Relaxed crystal structures

CuZr4S8 (P3m1), relaxed in r2SCAN:
{"group": "P3m1", "cell": {"a": 7.331, "c": 6.053}, "sites": [["Zr", "1a", 0, 0, 0], ["Zr", "3d", 0.4975, 0.5025, -0.0117], ["S", "1c", "2/3", "1/3", 0.2335], ["S", "3d", 0.1671, 0.8329, 0.2322], ["S", "1b", "1/3", "2/3", 0.7437], ["S", "3d", 0.8359, 0.1641, 0.7431], ["Cu", "1c", "2/3", "1/3", 0.6119]]}

RbZr5S8 (C2/m), relaxed in r2SCAN:
{"group": "C2/m", "cell": {"a": 18.829, "b": 3.653, "c": 9.388, "beta": 104.39}, "sites": [["Rb", "2a", 0, 0, 0], ["Zr", "2d", 0, 0.5, 0.5], ["Zr", "4i", 0.1645, 0, 0.4917], ["Zr", "4i", 0.2063, 0, 0.8457], ["S", "4i", 0.0761, 0, 0.6646], ["S", "4i", 0.2595, 0, 0.331], ["S", "4i", 0.3376, 0, 0.0033], ["S", "4i", 0.4118, 0, 0.6733]]}

RbZr4S8 (R-3m), relaxed in r2SCAN:
{"group": "R-3m", "cell": {"a": 7.338, "c": 24.788}, "sites": [["Rb", "3a", 0, 0, 0], ["Zr", "3b", 0, 0, 0.5], ["Zr", "9d", 0.5, 0, 0.5], ["S", "6c", 0, 0, 0.2256], ["S", "18h", 0.1663, 0.8337, 0.5595]]}
